Relaxed point defects in TaAsO4 (I-4)

Each is one defect in a periodic cell, named by the atoms that it adds and removes. Nearby atoms may have rearranged, and its site needn't be the most stable one. Unless it was free, the lattice is the bulk crystal's, which may come from another functional.

Zn in place of one As atom (As15O64Ta16Zn, charge -1), loosely relaxed in r2SCAN:
96
Lattice="0 9.1744 -8.4085 9.1744 0 -8.4085 -9.1744 0 -8.4085" pbc="T T T"
O -1.579 8.558 -22.179
As 0.804 6.322 -21.213
As -2.817 8.443 -20.904
O -2.33 6.866 -20.234
O 0.683 7.565 -19.91
O -2.986 5.276 -17.984
Ta 0.533 7.652 -18.023
O -1.173 8.785 -17.79
O 0.377 3.187 -17.698
O -0.447 6.053 -17.692
O 2.272 6.951 -17.645
As 3.846 7.451 -16.997
As -1.762 5.352 -16.683
Zn -5.645 7.22 -16.659
As 1.639 3.904 -16.649
O 2.172 2.367 -15.978
O -2.227 6.918 -15.997
O 6.979 6.917 -15.983
O 3.152 8.74 -15.955
O -5.967 8.947 -16.014
O -0.442 1.225 -15.879
O -8.738 8.031 -15.914
O 0.405 7.997 -15.832
Ta 1.592 0.557 -15.702
O 3.963 6.211 -15.716
Ta 7.672 8.688 -15.677
O -3.965 2.923 -15.61
O -4.943 5.915 -15.586
Ta -1.522 8.646 -15.604
O 1.583 0.657 -13.778
Ta 5.096 3.062 -13.825
Ta -5.028 6.044 -13.77
Ta 4.064 6.148 -13.823
Ta -4.054 2.991 -13.723
O -1.593 8.51 -13.72
O 3.395 4.222 -13.62
O 5.769 4.989 -13.623
O 4.126 1.464 -13.489
O -5.743 4.128 -13.506
O -3.344 4.889 -13.486
O -6.802 6.78 -13.497
O 2.322 6.862 -13.47
O 5.055 7.739 -13.512
O -5.022 1.385 -13.38
O -2.311 2.277 -13.369
O -4.101 7.693 -13.436
As 0.735 6.337 -12.847
As -0.737 2.818 -12.747
As 2.806 0.769 -12.493
As -2.822 8.373 -12.405
O 2.323 2.359 -11.831
O 7.718 4.156 -11.778
O -7.706 5.034 -11.758
O 1.44 5.069 -11.788
O -6.833 2.297 -11.723
O 4.963 3.424 -11.665
O -1.427 4.073 -11.676
O 4.199 5.797 -11.678
O -2.331 6.798 -11.742
O 0.505 7.604 -11.614
O -0.578 1.569 -11.47
O -4.193 3.349 -11.539
Ta 3.037 4.091 -11.458
Ta 6.118 5.134 -11.465
O -4.946 5.726 -11.548
Ta -6.114 4.046 -11.378
Ta -3.033 5.056 -11.345
Ta 0.552 7.669 -9.699
Ta -0.525 1.539 -9.577
Ta 8.585 1.558 -9.59
O 2.972 3.952 -9.566
O -6.255 4.005 -9.493
O -2.943 5.177 -9.46
O 2.231 6.984 -9.531
O 1.196 0.396 -9.375
O -8.037 0.45 -9.442
O -1.245 8.83 -9.402
O 0.445 3.151 -9.255
O -0.427 6.057 -9.307
O -2.274 2.215 -9.242
O 6.829 2.271 -9.238
As -3.852 1.698 -8.571
As 5.294 1.727 -8.534
As 1.756 3.849 -8.258
As -1.653 5.366 -8.222
O 2.244 2.28 -7.58
O 6.009 0.421 -7.545
O -3.114 0.45 -7.525
O -0.381 1.189 -7.42
O -3.979 2.96 -7.305
Ta 1.545 0.531 -7.214
O 1.619 0.657 -5.326
O -2.332 2.364 -5.065
As -0.762 2.849 -4.382
As 2.812 0.722 -3.982
O -0.687 1.629 -3.088

Zn in place of one As atom (As15O64Ta16Zn, charge +1), loosely relaxed in r2SCAN:
96
Lattice="0 9.1744 -8.4085 9.1744 0 -8.4085 -9.1744 0 -8.4085" pbc="T T T"
O -1.57 8.49 -22.152
As 0.71 6.21 -21.093
As -2.871 8.5 -20.907
O -2.425 6.953 -20.143
O 1.446 4.973 -20.02
O 0.57 7.5 -19.844
Ta 0.415 7.636 -17.972
O -3.334 5.461 -17.925
O -1.273 8.84 -17.808
O -0.688 6.09 -17.649
O -6.577 7.522 -17.556
O 0.489 3.21 -17.524
O 2.114 6.865 -17.54
Zn -4.652 6.804 -17.005
As 3.717 7.433 -17.013
As -2.007 5.491 -16.642
As 1.859 3.83 -16.523
O -6.115 8.425 -16.473
O -2.641 7.103 -16.148
O 2.375 2.206 -15.959
O 7.071 6.862 -16.018
O -8.698 7.949 -15.912
O 3.046 8.696 -15.929
O -0.266 1.136 -15.764
O 0.235 8.012 -15.816
Ta 1.615 0.482 -15.704
O 3.995 6.212 -15.733
Ta -1.644 8.789 -15.665
O -4.022 2.874 -15.631
O -5.254 5.776 -15.557
Ta 7.708 8.601 -15.622
O 1.91 0.425 -13.848
Ta 5.187 3.102 -13.825
Ta -5.191 6.009 -13.763
Ta 4.044 6.163 -13.843
O -1.745 8.555 -13.801
Ta -4.096 2.981 -13.735
O 3.466 4.21 -13.664
O 2.283 6.818 -13.554
O 4.301 1.456 -13.505
O -3.436 4.893 -13.542
O 5.809 5.063 -13.535
O -4.24 7.67 -13.514
O 5.028 7.759 -13.517
O -5.061 1.374 -13.396
O -2.344 2.267 -13.434
O -5.819 4.078 -13.441
O -6.941 6.719 -13.398
As -0.762 2.816 -12.843
As 0.738 6.343 -12.811
As 3.025 0.718 -12.479
As -2.961 8.366 -12.484
O 2.382 2.282 -11.918
O 1.425 4.987 -11.873
O -1.421 4.111 -11.811
O -2.362 6.825 -11.847
O -6.821 2.252 -11.653
O 4.97 3.446 -11.66
O 4.106 5.808 -11.68
O -4.165 3.34 -11.559
O 7.674 4.227 -11.598
O -0.593 1.586 -11.541
Ta 3.032 4.034 -11.504
Ta 6.055 5.201 -11.476
O -4.965 5.706 -11.54
O 0.819 7.542 -11.465
Ta -3.036 5.069 -11.434
Ta -6.1 4.006 -11.337
Ta -0.538 1.557 -9.656
O 2.947 3.972 -9.609
Ta 0.571 7.746 -9.612
Ta 8.698 1.645 -9.537
O -2.82 5.213 -9.549
O 1.123 0.352 -9.379
O -7.966 0.514 -9.399
O -6.133 3.954 -9.427
O -1.099 8.816 -9.412
O -2.252 2.32 -9.303
O 0.459 3.138 -9.322
O -0.273 6.067 -9.331
O 6.95 2.285 -9.1
As -3.849 1.923 -8.637
As 5.37 1.687 -8.53
As 1.747 3.819 -8.275
As -1.56 5.311 -8.304
O -3.225 0.611 -7.58
O 2.22 2.232 -7.627
O 6.107 0.384 -7.539
O -0.454 1.241 -7.445
O -3.871 3.135 -7.306
Ta 1.463 0.527 -7.202
O 1.552 0.682 -5.32
O -2.219 2.484 -5.024
As -0.706 3.004 -4.263
As 2.788 0.702 -3.995
O -0.613 1.735 -3.007

Zn in place of one As atom (As15O64Ta16Zn, atomic moments summing to 0.8 μB), loosely relaxed in r2SCAN:
96
Lattice="0 9.1744 -8.4085 9.1744 0 -8.4085 -9.1744 0 -8.4085" pbc="T T T"
O -1.569 8.545 -22.098
As 0.697 6.337 -21.169
As -2.8 8.415 -20.818
O -2.3 6.823 -20.191
O 1.402 5.053 -20.134
O 0.693 7.632 -19.896
O -2.933 5.221 -17.97
Ta 0.555 7.793 -18.024
O -1.109 8.99 -17.832
O 0.439 2.993 -17.716
O -0.455 6.22 -17.654
O 2.285 7.115 -17.62
As 3.858 7.584 -16.94
As -1.781 5.533 -16.66
As 1.655 3.703 -16.62
O -2.394 7.173 -16.18
O 2.293 2.145 -16.091
O -5.952 8.679 -16.121
O -0.374 1.089 -15.863
O 6.831 6.906 -15.881
Zn -4.332 7.776 -15.92
O 3.161 8.9 -15.915
O -8.781 7.85 -15.828
O 0.391 8.155 -15.838
O -5.064 5.93 -15.66
O 3.937 6.323 -15.679
Ta -1.421 8.873 -15.657
O -3.929 2.917 -15.607
Ta 7.643 8.642 -15.596
Ta 5.19 3.052 -13.872
Ta -5.218 5.939 -13.861
O 1.696 0.529 -13.838
Ta 4.098 6.146 -13.8
O -1.683 8.592 -13.817
Ta -4.076 2.985 -13.722
O 3.453 4.185 -13.658
O -4.187 7.663 -13.727
O 4.221 1.43 -13.615
O 5.812 4.989 -13.63
O -6.949 6.738 -13.558
O -5.837 4.077 -13.544
O -3.443 4.896 -13.523
O -5.051 1.39 -13.359
O 2.347 6.807 -13.405
O 5.061 7.735 -13.426
O -2.333 2.304 -13.327
As -0.788 2.976 -12.777
As 0.787 6.303 -12.72
As 2.94 0.67 -12.593
As -3.005 8.407 -12.588
O 2.426 2.232 -11.898
O -2.475 6.892 -11.853
O 1.474 4.902 -11.827
O -6.874 2.305 -11.69
O 5.044 3.348 -11.733
O 7.741 4.084 -11.748
O -1.519 4.191 -11.685
O 4.232 5.717 -11.674
O -4.254 3.404 -11.555
Ta 3.11 3.975 -11.567
O -5.063 5.769 -11.632
O -0.488 1.758 -11.491
Ta 6.155 5.085 -11.453
Ta -6.181 4.064 -11.356
Ta -3.152 5.15 -11.39
O 0.766 7.416 -11.337
Ta 8.628 1.37 -9.59
Ta -0.437 1.741 -9.617
O 3.15 3.86 -9.643
O -6.275 4.011 -9.475
O -3.292 5.269 -9.491
O -8.033 0.166 -9.414
O 1.238 0.576 -9.351
O -0.863 6.035 -9.413
Ta 0.476 7.36 -9.443
O -2.202 2.375 -9.27
O 0.508 3.397 -9.29
O -1.244 8.669 -9.322
O 6.908 2.153 -9.215
O 1.736 5.975 -9.018
As -3.814 1.869 -8.693
As 5.345 1.704 -8.516
As 1.894 4.156 -8.483
As -2.007 5.346 -8.236
O -3.169 0.509 -7.671
O 6.022 0.417 -7.466
O 2.244 2.52 -7.55
O -0.383 1.388 -7.42
O -3.922 3.049 -7.364
Ta -7.514 0.352 -7.348
Ta 1.607 0.774 -7.238
O 1.574 0.754 -5.342
O -2.242 2.352 -5.132
As -0.697 2.788 -4.333
As 2.76 0.74 -3.983
O -0.698 1.507 -3.084
